Relaxed structures from a DFT study of C at the Σ9 (221)[1-10] symmetric tilt grain boundary in fcc Cu

They can include metastable forms and reference structures, such as a clean host or a free molecule. Learned potentials proposed many of the starting structures, and made any amorphous part.

A bicrystal and its third vector (CCu160), relaxed in r2SCAN:
161
Lattice="5.0567 7.5851 -0.0075 -5.0567 7.5851 -0.0073 -0.0003 -0.0237 24.3933" pbc="T T T"
Cu 0.014 0.865 0.546
Cu 0.013 8.446 0.546
Cu 2.543 8.446 0.545
Cu -2.514 8.45 0.546
Cu 1.278 2.913 1.042
Cu -1.25 10.498 1.045
Cu -1.251 2.913 1.052
Cu 1.278 10.497 1.05
Cu -2.514 5.081 1.569
Cu 0.014 5.079 1.565
Cu 2.542 5.079 1.573
Cu 0.013 12.666 1.562
Cu -3.779 7.137 2.223
Cu -1.251 7.136 2.226
Cu 1.278 7.135 2.221
Cu 3.806 7.136 2.226
Cu 0.013 1.669 2.858
Cu -2.515 9.254 2.858
Cu 0.013 9.251 2.859
Cu 2.542 9.251 2.859
Cu -1.253 3.798 3.394
Cu 1.277 3.797 3.387
Cu -1.249 11.383 3.387
Cu 1.277 11.385 3.387
Cu -2.516 5.891 3.993
Cu 0.012 5.891 3.99
Cu 2.542 5.891 3.997
Cu 0.014 13.477 3.985
Cu -3.78 7.983 4.609
Cu -1.252 7.982 4.619
Cu 1.277 7.98 4.624
Cu 3.806 7.982 4.619
Cu 0.012 2.523 5.191
Cu -2.515 10.108 5.191
Cu 0.013 10.106 5.191
Cu 2.54 10.106 5.191
Cu -1.254 4.632 5.778
Cu 1.276 4.634 5.773
Cu -1.25 12.217 5.771
Cu 1.276 12.217 5.771
Cu -2.516 6.716 6.4
Cu 0.01 6.717 6.402
Cu 2.542 6.717 6.41
Cu 0.011 14.301 6.393
Cu -3.781 8.819 6.965
Cu -1.252 8.822 6.98
Cu 1.275 8.82 6.99
Cu 3.803 8.822 6.98
Cu 0.008 3.37 7.544
Cu -2.515 10.955 7.544
Cu 0.013 10.951 7.548
Cu 2.538 10.951 7.548
Cu -1.252 5.458 8.192
Cu 1.275 5.46 8.185
Cu -1.255 13.043 8.184
Cu 1.275 13.047 8.177
Cu -2.514 7.543 8.793
Cu 0.01 7.542 8.802
Cu 2.539 7.542 8.809
Cu 0.007 15.128 8.786
Cu -1.258 2.097 9.315
Cu 1.274 2.103 9.278
Cu -1.25 9.682 9.308
Cu 1.274 9.684 9.317
Cu -2.52 4.216 9.946
Cu 0.011 11.801 9.939
Cu 0.012 4.215 9.953
Cu 2.536 4.215 9.961
Cu -3.783 6.236 10.63
Cu -1.259 6.261 10.648
Cu 1.274 6.256 10.638
Cu 3.807 6.261 10.647
Cu -0.006 0.87 11.096
Cu 0.016 8.436 11.13
Cu 2.531 8.436 11.13
Cu -2.503 8.455 11.095
Cu -1.29 2.934 11.632
Cu 1.274 2.91 11.612
Cu -1.219 10.519 11.624
Cu 1.274 10.503 11.639
Cu 0.014 6.699 12.748
C -3.783 8.621 12.667
Cu 2.533 6.698 12.755
Cu -2.514 6.772 12.778
Cu 0.003 14.356 12.771
Cu 1.273 4.633 13.242
Cu -1.268 4.662 13.247
Cu -1.242 12.247 13.241
Cu 1.274 12.261 13.239
Cu -0.008 2.399 13.709
Cu -2.501 9.984 13.709
Cu 0.018 10.06 13.756
Cu 2.53 10.06 13.756
Cu 1.274 7.998 14.435
Cu -3.783 7.973 14.536
Cu -1.209 7.977 14.492
Cu 3.757 7.977 14.492
Cu -2.514 5.861 15.087
Cu 0.016 5.856 15.065
Cu 2.532 5.856 15.073
Cu 0.006 13.446 15.08
Cu -1.241 3.718 15.574
Cu 1.275 3.712 15.57
Cu -1.267 11.303 15.567
Cu 1.274 11.325 15.593
Cu 0 1.647 16.238
Cu -2.508 9.233 16.238
Cu 0.017 9.242 16.214
Cu 2.532 9.241 16.214
Cu 1.275 7.134 16.833
Cu -3.782 7.126 16.872
Cu -1.252 7.125 16.857
Cu 3.802 7.125 16.857
Cu -2.512 4.992 17.411
Cu 0.013 4.995 17.395
Cu 2.537 4.995 17.403
Cu 0.005 12.578 17.404
Cu -1.256 2.899 18.006
Cu 1.275 2.898 17.999
Cu -1.25 10.484 17.998
Cu 1.275 10.484 17.996
Cu 0.01 0.808 18.633
Cu -2.515 8.393 18.633
Cu 0.011 8.394 18.62
Cu 2.54 8.394 18.62
Cu -3.781 6.276 19.213
Cu -1.252 6.28 19.207
Cu 1.276 6.28 19.191
Cu 3.804 6.28 19.207
Cu -2.518 4.157 19.782
Cu 0.011 4.157 19.771
Cu 2.541 4.157 19.778
Cu 0.013 11.742 19.774
Cu -1.253 2.068 20.417
Cu 1.276 2.067 20.41
Cu -1.251 9.653 20.41
Cu 1.277 9.651 20.408
Cu -5.044 7.556 21.001
Cu -2.517 7.556 21.008
Cu 0.012 7.558 21.003
Cu 2.541 7.558 21.002
Cu -1.253 5.422 21.54
Cu 1.277 5.422 21.529
Cu -1.25 13.008 21.533
Cu 1.277 13.007 21.54
Cu 0.014 3.307 22.181
Cu -2.517 10.892 22.181
Cu 0.012 10.893 22.18
Cu 2.542 10.893 22.18
Cu -3.78 8.836 22.83
Cu -1.251 8.834 22.834
Cu 1.277 8.837 22.837
Cu 3.806 8.834 22.834
Cu 0.014 6.666 23.335
Cu 2.541 6.665 23.342
Cu 0.013 14.249 23.343
Cu -2.515 6.664 23.351
Cu -1.25 4.621 23.859
Cu 1.277 4.623 23.852
Cu -1.252 12.205 23.852
Cu 1.277 12.204 23.855

A bicrystal and its third vector (CCu80), relaxed in r2SCAN:
81
Lattice="5.0567 0 -0.0003 2.5284 7.5851 -0.0122 -0.0012 -0.0389 24.4412" pbc="T T T"
Cu 2.533 0.865 0.551
Cu 5.064 0.864 0.55
Cu 1.271 2.914 1.05
Cu 3.799 2.912 1.052
Cu 2.534 5.081 1.569
Cu 5.062 5.08 1.569
Cu 3.798 7.136 2.223
Cu 6.327 7.136 2.221
Cu 2.535 1.666 2.863
Cu 5.063 1.666 2.863
Cu 1.27 3.797 3.39
Cu 3.799 3.796 3.394
Cu 2.534 5.891 3.991
Cu 5.064 5.892 3.991
Cu 1.271 0.395 4.625
Cu 3.799 0.396 4.623
Cu 2.535 2.519 5.196
Cu 5.063 2.519 5.196
Cu 3.799 4.633 5.775
Cu 6.327 4.632 5.773
Cu 2.533 6.716 6.402
Cu 5.066 6.716 6.401
Cu 1.271 1.228 6.989
Cu 3.799 1.231 6.986
Cu 2.537 3.367 7.545
Cu 5.061 3.367 7.545
Cu 3.799 5.462 8.185
Cu 6.327 5.46 8.182
Cu 2.53 7.534 8.81
Cu 5.067 7.534 8.809
Cu 1.271 2.104 9.292
Cu 3.799 2.094 9.309
Cu 2.525 4.218 9.939
Cu 5.071 4.217 9.939
Cu 3.797 6.225 10.645
Cu 6.325 6.246 10.681
Cu 2.546 0.871 11.117
Cu 5.05 0.87 11.117
Cu 1.27 2.922 11.63
Cu 3.798 2.981 11.622
C 1.268 1.062 12.702
Cu 2.537 6.773 12.803
Cu 5.05 6.775 12.803
Cu 6.321 4.705 13.232
Cu 3.793 4.647 13.294
Cu 2.537 2.403 13.739
Cu 5.055 2.404 13.738
Cu 1.265 0.377 14.58
Cu 3.794 0.373 14.589
Cu 2.526 5.834 15.117
Cu 5.061 5.834 15.116
Cu 1.265 3.703 15.601
Cu 3.794 3.675 15.588
Cu 2.53 1.638 16.294
Cu 5.057 1.638 16.294
Cu 3.794 7.099 16.902
Cu 6.322 7.097 16.913
Cu 2.532 4.957 17.439
Cu 5.055 4.957 17.439
Cu 1.265 2.875 18.054
Cu 3.794 2.874 18.057
Cu 2.53 0.78 18.685
Cu 5.058 0.78 18.685
Cu 6.322 6.243 19.245
Cu 3.794 6.245 19.251
Cu 2.529 4.129 19.826
Cu 5.059 4.129 19.825
Cu 1.265 2.039 20.466
Cu 3.794 2.038 20.466
Cu 2.529 7.525 21.045
Cu 5.059 7.525 21.045
Cu 3.794 5.39 21.59
Cu 6.322 5.393 21.585
Cu 2.532 3.276 22.238
Cu 5.057 3.277 22.237
Cu 1.266 1.216 22.887
Cu 3.795 1.219 22.89
Cu 2.531 6.634 23.394
Cu 5.058 6.634 23.394
Cu 3.795 4.591 23.911
Cu 6.323 4.592 23.904
